Relaxed structures: Fm-3m CaF2(111) on Cm ScAl3N4(010) [wurtzite (11-20)]

9 cells of CaF2(111) on 2 of ScAl3N4(010), with [1-10] along [001]; the film is strained by +1.4% and −2.9% in the plane and +0.9% along its normal. The learned potential PET-MAD placed the film on the substrate, for up to three pairs of terminations. DFT then relaxed up to 6 Å on each side of the interface, with the rest of the substrate held and the rest of the film rigid, and the same atoms of each slab alone.

The interface (72 Al, 54 Ca, 108 F, 96 N and 24 Sc atoms), relaxed in r2SCAN+rVV10:
354
Lattice="-11.1839 0 0 -5.5923 -10.1111 0 0 0 50.4" pbc="T T F"
Sc -8.468 -5.122 6.683
Sc -2.876 -5.122 6.683
N -6.631 -0.705 6.764
N -1.039 -0.705 6.764
N -13.919 -8.177 7.049
N -8.327 -8.177 7.049
N -12.135 -5.64 6.967
N -6.543 -5.64 6.967
N -8.405 -3.184 7.044
N -2.813 -3.184 7.044
Al -13.763 -9.981 7.133
Al -8.171 -9.981 7.133
Al -12.369 -2.451 7.168
Al -6.777 -2.451 7.168
Al -12.293 -7.402 7.261
Al -6.701 -7.402 7.261
N -9.457 -5.697 8.378
N -3.865 -5.697 8.378
Sc -11.158 -0.051 8.359
Sc -5.566 -0.051 8.359
Al -14.947 -7.564 8.504
Al -9.355 -7.564 8.504
Al -11.202 -5.015 8.456
Al -5.61 -5.015 8.456
N -11.183 -3.051 8.512
N -5.591 -3.051 8.512
Al -9.316 -2.51 8.5
Al -3.724 -2.51 8.5
N -9.179 -0.597 8.497
N -3.587 -0.597 8.497
N -11.178 -8.078 8.555
N -5.586 -8.078 8.555
Sc -8.412 -5.071 10.035
Sc -2.82 -5.071 10.035
N -6.603 -0.631 10.036
N -1.012 -0.631 10.036
Al -13.936 -10.076 10.104
Al -8.344 -10.076 10.104
N -13.956 -8.103 10.108
N -8.364 -8.103 10.108
Al -12.09 -7.496 10.145
Al -6.498 -7.496 10.145
N -12.001 -5.588 10.101
N -6.409 -5.588 10.101
N -8.4 -2.994 10.123
N -2.808 -2.994 10.123
Al -12.14 -2.508 10.129
Al -6.548 -2.508 10.129
N -11.182 -8.033 11.69
N -5.59 -8.033 11.69
Al -14.914 -7.567 11.69
Al -9.322 -7.567 11.69
N -9.426 -5.697 11.69
N -3.834 -5.697 11.69
Al -11.147 -5.003 11.69
Al -5.555 -5.003 11.69
N -11.145 -3.044 11.69
N -5.553 -3.044 11.69
Al -9.278 -2.43 11.69
Al -3.686 -2.43 11.69
N -9.187 -0.528 11.69
N -3.595 -0.528 11.69
Sc -11.183 -0.002 11.69
Sc -5.591 -0.002 11.69
Al -13.943 -10.059 13.29
Al -8.351 -10.059 13.29
N -13.941 -8.099 13.29
N -8.349 -8.099 13.29
Al -12.074 -7.486 13.29
Al -6.482 -7.486 13.29
N -11.983 -5.584 13.29
N -6.391 -5.584 13.29
Sc -13.979 -5.057 13.29
Sc -8.387 -5.057 13.29
N -8.386 -2.977 13.29
N -2.794 -2.977 13.29
Al -12.117 -2.511 13.29
Al -6.525 -2.511 13.29
N -6.63 -0.641 13.29
N -1.038 -0.641 13.29
N -11.182 -8.033 14.891
N -5.59 -8.033 14.891
Al -14.914 -7.567 14.891
Al -9.322 -7.567 14.891
N -9.426 -5.697 14.891
N -3.834 -5.697 14.891
Al -11.147 -5.003 14.891
Al -5.555 -5.003 14.891
N -11.145 -3.044 14.891
N -5.553 -3.044 14.891
Al -9.278 -2.43 14.891
Al -3.686 -2.43 14.891
N -9.187 -0.528 14.891
N -3.595 -0.528 14.891
Sc -11.183 -0.002 14.891
Sc -5.591 -0.002 14.891
Al -13.943 -10.059 16.492
Al -8.351 -10.059 16.492
N -13.941 -8.099 16.492
N -8.349 -8.099 16.492
Al -12.074 -7.486 16.492
Al -6.482 -7.486 16.492
N -11.983 -5.584 16.492
N -6.391 -5.584 16.492
Sc -13.979 -5.057 16.492
Sc -8.387 -5.057 16.492
N -8.386 -2.977 16.492
N -2.794 -2.977 16.492
Al -12.117 -2.511 16.492
Al -6.525 -2.511 16.492
N -6.63 -0.641 16.492
N -1.038 -0.641 16.492
N -11.182 -8.033 18.093
N -5.59 -8.033 18.093
Al -14.914 -7.567 18.093
Al -9.322 -7.567 18.093
N -9.426 -5.697 18.093
N -3.834 -5.697 18.093
Al -11.147 -5.003 18.093
Al -5.555 -5.003 18.093
N -11.145 -3.044 18.093
N -5.553 -3.044 18.093
Al -9.278 -2.43 18.093
Al -3.686 -2.43 18.093
N -9.187 -0.528 18.093
N -3.595 -0.528 18.093
Sc -11.183 -0.002 18.093
Sc -5.591 -0.002 18.093
Al -13.937 -10.054 19.68
Al -8.358 -10.062 19.691
N -13.954 -8.088 19.7
N -8.365 -8.089 19.695
Al -12.082 -7.502 19.7
Al -6.489 -7.49 19.684
N -11.985 -5.599 19.707
N -6.4 -5.586 19.694
Sc -13.987 -5.085 19.733
Sc -8.402 -5.085 19.738
N -8.372 -3.013 19.652
N -2.785 -3.009 19.653
Al -12.119 -2.514 19.677
Al -6.529 -2.509 19.674
N -6.621 -0.632 19.704
N -1.031 -0.633 19.704
Al -9.265 -2.455 21.214
Al -3.697 -2.47 21.22
N -9.171 -0.548 21.246
N -11.216 -8.062 21.306
N -5.608 -8.035 21.281
Al -14.935 -7.56 21.289
Al -9.367 -7.563 21.272
Al -11.161 -5.044 21.319
Al -5.571 -4.994 21.29
N -11.131 -3.078 21.252
N -5.572 -3.038 21.265
N -3.645 -0.558 21.252
Sc -11.162 -0.01 21.316
N -9.416 -5.689 21.406
N -3.834 -5.688 21.384
Sc -5.634 -0.03 21.357
N -2.751 -3.105 22.743
Al -8.416 -10.071 22.844
N -8.391 -8.103 22.833
N -8.382 -3.021 22.809
Al -12.138 -2.558 22.808
N -1.123 -0.691 22.815
Al -14.018 -10.057 22.903
N -14.002 -8.1 22.922
Al -6.555 -7.493 22.857
N -6.435 -5.573 22.895
Al -6.529 -2.509 22.895
Al -12.085 -7.61 22.988
N -11.997 -5.685 22.953
N -6.68 -0.639 23.007
Sc -13.999 -5.176 23.074
Sc -8.427 -5.08 23.09
Al -9.501 -2.325 24.119
Al -3.657 -2.395 24.179
N -9.596 -0.497 24.242
Al -15.212 -7.637 24.335
Al -9.428 -7.611 24.315
Al -5.476 -4.875 24.34
N -5.804 -8.105 24.44
Al -11.079 -4.974 24.397
N -11.161 -3.12 24.363
N -5.393 -3.017 24.352
N -11.127 -8.271 24.492
N -3.506 -0.584 24.464
Sc -0.336 -0.027 24.502
N -3.926 -5.811 24.747
Sc -5.574 -0.215 24.67
N -9.468 -5.769 24.808
F -2.882 -3.211 25.617
F -8.564 -2.566 25.596
F -14.642 -8.256 25.944
F -8.502 -8.095 25.855
F -6.544 -4.949 25.851
F -7.244 -0.368 25.935
F -11.962 -5.213 26.082
F -0.598 -0.808 26.426
Ca -6.395 -7.095 26.618
Ca -9.339 -0.5 26.645
Ca -12.045 -3.001 26.712
Ca -13.978 -6.32 26.834
F -4.896 -0.933 26.829
Ca -10.142 -6.793 26.962
Ca -4.789 -3.212 26.985
Ca -2.809 -0.075 26.978
Ca -8.227 -3.945 27.162
Ca -11.943 -9.499 27.579
F -12.157 -7.328 27.585
F -4.753 -5.581 27.683
F -10.028 -2.568 27.707
F -6.693 -8.882 27.843
F -8.17 -6.038 27.791
F -6.699 -2.564 27.911
F -2.711 -2.243 27.862
F -9.89 -8.8 28.054
F -14.019 -9.284 28.155
F -12.059 -3.744 29.118
F -13.956 -6.57 29.226
F -10.246 -6.57 29.32
F -4.608 -3.503 29.354
F -8.389 -3.725 29.457
F -10.279 -0.311 29.474
F -2.726 -0.206 29.499
F -6.419 -6.896 29.573
F -6.398 -0.204 29.614
Ca -6.446 -9.149 30.134
Ca -4.621 -5.743 30.187
Ca -10.239 -2.499 30.179
Ca -6.484 -2.473 30.249
Ca -2.73 -2.438 30.195
Ca -14.009 -9.275 30.332
Ca -10.119 -9.21 30.341
Ca -12.1 -5.791 30.286
Ca -8.311 -5.849 30.268
F -12.082 -8.02 30.974
F -8.364 -8.025 31.044
F -4.542 -8.022 31.02
F -8.356 -1.374 31.021
F -0.889 -1.417 31.027
F -10.26 -4.637 31.097
F -6.458 -4.63 31.057
F -2.738 -4.607 31.058
F -4.586 -1.338 31.063
F -13.929 -9.219 32.604
F -10.201 -9.219 32.604
F -6.473 -9.219 32.604
F -12.065 -5.849 32.604
F -8.337 -5.849 32.604
F -4.609 -5.849 32.604
F -10.201 -2.478 32.604
F -6.473 -2.478 32.604
F -2.745 -2.478 32.604
Ca -12.066 -8.082 33.403
Ca -8.338 -8.082 33.403
Ca -4.61 -8.082 33.403
Ca -10.202 -4.712 33.403
Ca -6.474 -4.712 33.403
Ca -2.746 -4.712 33.403
Ca -8.338 -1.341 33.403
Ca -4.61 -1.341 33.403
Ca -0.881 -1.341 33.403
F -13.929 -6.945 34.202
F -10.201 -6.945 34.202
F -6.473 -6.945 34.202
F -12.065 -3.575 34.202
F -8.337 -3.575 34.202
F -4.609 -3.575 34.202
F -10.201 -0.204 34.202
F -6.473 -0.204 34.202
F -2.745 -0.204 34.202
F -12.065 -8.095 35.766
F -8.337 -8.095 35.766
F -4.609 -8.095 35.766
F -10.201 -4.725 35.766
F -6.473 -4.725 35.766
F -2.745 -4.725 35.766
F -8.337 -1.355 35.766
F -4.609 -1.355 35.766
F -0.881 -1.355 35.766
Ca -13.93 -6.959 36.565
Ca -10.202 -6.959 36.565
Ca -6.474 -6.959 36.565
Ca -12.066 -3.588 36.565
Ca -8.338 -3.588 36.565
Ca -4.61 -3.588 36.565
Ca -10.201 -0.218 36.565
Ca -6.473 -0.218 36.565
Ca -2.745 -0.218 36.565
F -13.929 -9.192 37.364
F -10.201 -9.192 37.364
F -6.473 -9.192 37.364
F -12.065 -5.822 37.364
F -8.337 -5.822 37.364
F -4.609 -5.822 37.364
F -10.201 -2.451 37.364
F -6.473 -2.451 37.364
F -2.745 -2.451 37.364
F -13.928 -6.991 38.929
F -10.2 -6.991 38.929
F -6.472 -6.991 38.929
F -12.064 -3.62 38.929
F -8.336 -3.62 38.929
F -4.608 -3.62 38.929
F -10.2 -0.25 38.929
F -6.472 -0.25 38.929
F -2.744 -0.25 38.929
Ca -13.931 -9.228 39.734
Ca -10.203 -9.228 39.734
Ca -6.475 -9.228 39.734
Ca -12.067 -5.858 39.734
Ca -8.339 -5.858 39.734
Ca -4.611 -5.858 39.734
Ca -10.203 -2.487 39.734
Ca -6.475 -2.487 39.734
Ca -2.747 -2.487 39.734
F -12.064 -8.096 40.531
F -8.336 -8.096 40.531
F -4.608 -8.096 40.531
F -10.2 -4.725 40.531
F -6.472 -4.725 40.531
F -2.744 -4.725 40.531
F -8.336 -1.355 40.531
F -4.608 -1.355 40.531
F -0.88 -1.355 40.531
F -13.922 -9.269 42.071
F -10.194 -9.269 42.071
F -6.466 -9.269 42.071
F -12.058 -5.899 42.071
F -8.33 -5.899 42.071
F -4.602 -5.899 42.071
F -10.194 -2.529 42.071
F -6.466 -2.529 42.071
F -2.738 -2.529 42.071
Ca -12.059 -8.137 42.876
Ca -8.331 -8.137 42.876
Ca -4.603 -8.137 42.876
Ca -10.195 -4.767 42.876
Ca -6.467 -4.767 42.876
Ca -2.739 -4.767 42.876
Ca -8.331 -1.396 42.876
Ca -4.603 -1.396 42.876
Ca -0.875 -1.396 42.876
F -13.922 -7.017 43.702
F -10.194 -7.017 43.702
F -6.466 -7.017 43.702
F -12.058 -3.646 43.702
F -8.33 -3.646 43.702
F -4.602 -3.646 43.702
F -10.193 -0.276 43.702
F -6.465 -0.276 43.702
F -2.737 -0.276 43.702

The strained slab of Fm-3m CaF2(111) alone (54 Ca and 108 F atoms), relaxed in r2SCAN+rVV10:
162
Lattice="-11.1839 0 0 -5.5923 -10.1111 0 0 0 30.72" pbc="T T F"
F -12.05 -8.03 6.667
F -8.321 -8.029 6.667
F -4.593 -8.029 6.668
F -10.185 -4.659 6.668
F -6.457 -4.659 6.668
F -2.729 -4.658 6.667
F -8.321 -1.288 6.667
F -4.593 -1.288 6.668
F -0.865 -1.289 6.668
Ca -13.914 -6.913 7.48
Ca -10.186 -6.914 7.48
Ca -6.458 -6.913 7.48
Ca -12.05 -3.543 7.48
Ca -8.322 -3.543 7.48
Ca -4.594 -3.542 7.48
Ca -10.186 -0.173 7.48
Ca -6.458 -0.172 7.48
Ca -2.729 -0.172 7.48
F -13.914 -9.146 8.282
F -10.186 -9.146 8.282
F -6.457 -9.146 8.282
F -12.049 -5.777 8.282
F -8.322 -5.776 8.282
F -4.593 -5.776 8.282
F -10.185 -2.406 8.282
F -6.457 -2.405 8.282
F -2.73 -2.405 8.282
F -13.914 -6.95 9.822
F -10.186 -6.95 9.821
F -6.458 -6.95 9.821
F -12.05 -3.58 9.822
F -8.322 -3.58 9.822
F -4.594 -3.58 9.822
F -10.185 -0.209 9.821
F -6.458 -0.209 9.822
F -2.729 -0.209 9.822
Ca -13.914 -9.188 10.623
Ca -10.186 -9.188 10.623
Ca -6.458 -9.188 10.623
Ca -12.05 -5.818 10.622
Ca -8.322 -5.818 10.623
Ca -4.594 -5.818 10.623
Ca -10.186 -2.447 10.623
Ca -6.458 -2.447 10.623
Ca -2.73 -2.447 10.623
F -12.05 -8.055 11.42
F -8.322 -8.055 11.42
F -4.594 -8.055 11.42
F -10.186 -4.684 11.42
F -6.458 -4.684 11.42
F -2.73 -4.684 11.42
F -8.322 -1.314 11.42
F -4.594 -1.314 11.42
F -0.866 -1.314 11.42
F -13.914 -9.227 12.979
F -10.186 -9.227 12.979
F -6.458 -9.227 12.979
F -12.05 -5.857 12.979
F -8.322 -5.857 12.979
F -4.594 -5.857 12.979
F -10.186 -2.486 12.979
F -6.458 -2.486 12.979
F -2.73 -2.486 12.979
Ca -12.051 -8.091 13.779
Ca -8.323 -8.091 13.779
Ca -4.595 -8.091 13.779
Ca -10.187 -4.72 13.779
Ca -6.459 -4.72 13.779
Ca -2.731 -4.72 13.779
Ca -8.322 -1.35 13.779
Ca -4.595 -1.35 13.779
Ca -0.867 -1.35 13.779
F -13.914 -6.953 14.577
F -10.186 -6.953 14.577
F -6.458 -6.953 14.577
F -12.05 -3.583 14.577
F -8.322 -3.583 14.577
F -4.594 -3.583 14.577
F -10.186 -0.213 14.577
F -6.458 -0.213 14.577
F -2.73 -0.213 14.577
F -12.05 -8.104 16.141
F -8.322 -8.104 16.141
F -4.594 -8.104 16.141
F -10.186 -4.733 16.141
F -6.458 -4.733 16.141
F -2.73 -4.733 16.141
F -8.322 -1.363 16.141
F -4.594 -1.363 16.141
F -0.866 -1.363 16.141
Ca -13.915 -6.967 16.941
Ca -10.187 -6.967 16.941
Ca -6.459 -6.967 16.941
Ca -12.051 -3.597 16.941
Ca -8.322 -3.597 16.941
Ca -4.595 -3.597 16.941
Ca -10.186 -0.226 16.941
Ca -6.458 -0.226 16.941
Ca -2.731 -0.226 16.941
F -13.914 -9.2 17.739
F -10.186 -9.2 17.739
F -6.458 -9.2 17.739
F -12.05 -5.83 17.739
F -8.322 -5.83 17.739
F -4.594 -5.83 17.739
F -10.186 -2.459 17.739
F -6.458 -2.459 17.739
F -2.73 -2.459 17.739
F -13.913 -6.999 19.305
F -10.185 -6.999 19.305
F -6.457 -6.999 19.305
F -12.049 -3.628 19.305
F -8.321 -3.628 19.305
F -4.593 -3.628 19.305
F -10.185 -0.258 19.305
F -6.457 -0.258 19.305
F -2.729 -0.258 19.305
Ca -13.916 -9.236 20.109
Ca -10.188 -9.236 20.109
Ca -6.46 -9.236 20.109
Ca -12.052 -5.866 20.109
Ca -8.324 -5.866 20.109
Ca -4.596 -5.866 20.109
Ca -10.187 -2.495 20.109
Ca -6.46 -2.495 20.109
Ca -2.732 -2.495 20.109
F -12.049 -8.104 20.906
F -8.321 -8.104 20.906
F -4.593 -8.104 20.906
F -10.185 -4.734 20.906
F -6.457 -4.734 20.906
F -2.729 -4.734 20.906
F -8.321 -1.363 20.906
F -4.593 -1.363 20.906
F -0.865 -1.363 20.906
F -13.907 -9.278 22.446
F -10.179 -9.278 22.446
F -6.451 -9.278 22.446
F -12.043 -5.907 22.446
F -8.315 -5.907 22.446
F -4.587 -5.907 22.446
F -10.179 -2.537 22.446
F -6.451 -2.537 22.446
F -2.723 -2.537 22.446
Ca -12.044 -8.145 23.252
Ca -8.316 -8.145 23.252
Ca -4.588 -8.145 23.252
Ca -10.18 -4.775 23.252
Ca -6.452 -4.775 23.252
Ca -2.724 -4.775 23.252
Ca -8.316 -1.404 23.252
Ca -4.588 -1.404 23.252
Ca -0.86 -1.404 23.252
F -13.907 -7.025 24.077
F -10.179 -7.025 24.077
F -6.451 -7.025 24.077
F -12.043 -3.655 24.077
F -8.315 -3.655 24.077
F -4.587 -3.655 24.077
F -10.178 -0.284 24.077
F -6.45 -0.284 24.077
F -2.723 -0.284 24.077
